Relaxed structures: P-6m2 LiPd(10-10) on Im-3m W(100)

5 cells of LiPd(10-10) on 6 of W(100), with [2-423] along [02-1]; the film is strained by +2.7% and +2.4% in the plane and −1.5% along its normal. The learned potential PET-MAD placed the film on the substrate, for up to three pairs of terminations. DFT then relaxed up to 6 Å on each side of the interface, with the rest of the substrate held and the rest of the film rigid, and the same atoms of each slab alone.

The interface (25 Li, 25 Pd and 48 W atoms), relaxed in r2SCAN+rVV10:
98
Lattice="3.1589 6.3177 0 -6.3177 6.3177 0 0 0 35.84" pbc="T T F"
W -1.573 1.579 6.5
W -4.732 4.738 6.5
W -1.573 4.738 6.5
W 1.586 4.738 6.5
W -4.732 7.897 6.5
W -1.573 7.897 6.5
W -3.156 3.159 7.895
W 0.002 3.159 7.895
W -6.315 6.318 7.895
W -3.156 6.318 7.895
W 0.002 6.318 7.895
W -3.156 9.477 7.895
W -1.579 1.58 9.546
W -4.738 4.738 9.546
W -1.579 4.738 9.546
W 1.58 4.738 9.546
W -4.738 7.897 9.546
W -1.579 7.897 9.546
W 0 0 11.089
W -3.159 3.159 11.089
W 0 3.159 11.089
W -3.159 6.318 11.089
W 0 6.318 11.089
W -3.159 9.477 11.089
W -1.572 4.734 12.697
W 1.573 4.737 12.683
W -4.74 7.897 12.668
W -1.573 7.889 12.684
W 1.572 7.898 12.693
W -1.582 11.05 12.663
W -3.141 6.304 14.246
W -3.16 9.468 14.218
W -3.153 3.152 14.268
W 0.004 3.156 14.285
W 0.004 6.31 14.258
W 3.135 6.331 14.251
W -1.635 11.046 15.733
W -4.691 7.883 15.78
W -1.585 1.601 15.881
W -1.562 4.73 15.893
W 1.578 4.743 15.858
W -1.571 7.865 15.851
W 0.052 6.325 17.347
W -3.09 9.505 17.347
W -3.348 3.423 17.392
W -3.427 6.148 17.384
W -6.175 6.386 17.445
W 0.22 2.83 17.455
Pd -1.321 4.551 18.81
Pd 1.577 4.699 18.911
Pd -1.636 7.748 18.857
Pd 1.375 8.057 18.904
Pd -2.033 11.017 19.286
Li -4.088 8.434 19.808
Li -2.997 5.876 19.976
Li -0.059 0.534 20.219
Li 0.038 6.182 20.238
Li -0.264 9.577 20.178
Pd 0.005 3.238 20.88
Pd -3.812 10.869 21.504
Pd -1.864 7.169 21.631
Pd 0.809 8.127 21.652
Pd -4.487 5.81 21.751
Li -2.04 4.481 22.17
Li -4.183 8.36 22.327
Li -1.661 9.576 22.29
Li -0.297 0.717 22.538
Li 0.375 5.626 22.467
Pd -1.195 2.614 23.941
Pd 1.285 3.832 23.92
Pd -3.101 6.398 23.968
Pd -0.561 7.64 23.969
Pd -2.537 11.399 23.994
Li -3.437 3.847 24.712
Li -0.91 5.111 24.712
Li 1.617 6.375 24.712
Li -5.333 7.638 24.712
Li -2.805 8.902 24.712
Pd 0.04 3.214 26.308
Pd -4.382 5.741 26.308
Pd -1.855 7.004 26.308
Pd 0.672 8.268 26.308
Pd -3.75 10.795 26.308
Li -0.271 0.69 27.078
Li -2.167 4.481 27.078
Li 0.36 5.744 27.078
Li -4.062 8.271 27.078
Li -1.535 9.535 27.078
Pd -1.226 2.578 28.624
Pd 1.301 3.841 28.624
Pd -3.121 6.368 28.624
Pd -0.594 7.632 28.624
Pd -2.489 11.422 28.624
Li -3.439 3.844 29.499
Li -0.912 5.107 29.499
Li 1.615 6.371 29.499
Li -5.334 7.634 29.499
Li -2.807 8.898 29.499

The strained slab of P-6m2 LiPd(10-10) alone (25 Li and 25 Pd atoms), relaxed in r2SCAN+rVV10:
50
Lattice="3.1589 6.3177 0 -6.3177 6.3177 0 0 0 23.04" pbc="T T F"
Pd -1.173 2.462 6.522
Pd 1.352 3.727 6.52
Pd -3.064 6.256 6.519
Pd -0.54 7.518 6.522
Pd -2.44 11.306 6.518
Li -3.385 3.73 6.678
Li -0.857 4.991 6.663
Li 1.668 6.255 6.655
Li -5.279 7.517 6.67
Li -2.753 8.783 6.667
Pd 0.085 3.108 8.761
Pd -4.337 5.636 8.757
Pd -1.81 6.903 8.761
Pd 0.717 8.166 8.762
Pd -3.704 10.687 8.759
Li -0.235 0.581 9.222
Li -2.126 4.378 9.231
Li 0.4 5.638 9.218
Li -4.024 8.166 9.231
Li -1.496 9.428 9.228
Pd -1.175 2.475 11.036
Pd 1.351 3.738 11.033
Pd -3.071 6.263 11.033
Pd -0.544 7.528 11.035
Pd -2.438 11.318 11.032
Li -3.387 3.737 11.735
Li -0.86 5 11.735
Li 1.667 6.264 11.735
Li -5.283 7.528 11.735
Li -2.755 8.791 11.735
Pd 0.09 3.103 13.332
Pd -4.332 5.63 13.332
Pd -1.805 6.894 13.332
Pd 0.722 8.157 13.332
Pd -3.7 10.685 13.332
Li -0.221 0.58 14.101
Li -2.117 4.37 14.101
Li 0.41 5.634 14.101
Li -4.012 8.161 14.101
Li -1.485 9.424 14.101
Pd -1.176 2.467 15.648
Pd 1.351 3.731 15.648
Pd -3.071 6.258 15.648
Pd -0.544 7.521 15.648
Pd -2.439 11.312 15.648
Li -3.389 3.733 16.522
Li -0.862 4.996 16.522
Li 1.665 6.26 16.522
Li -5.284 7.524 16.522
Li -2.757 8.787 16.522
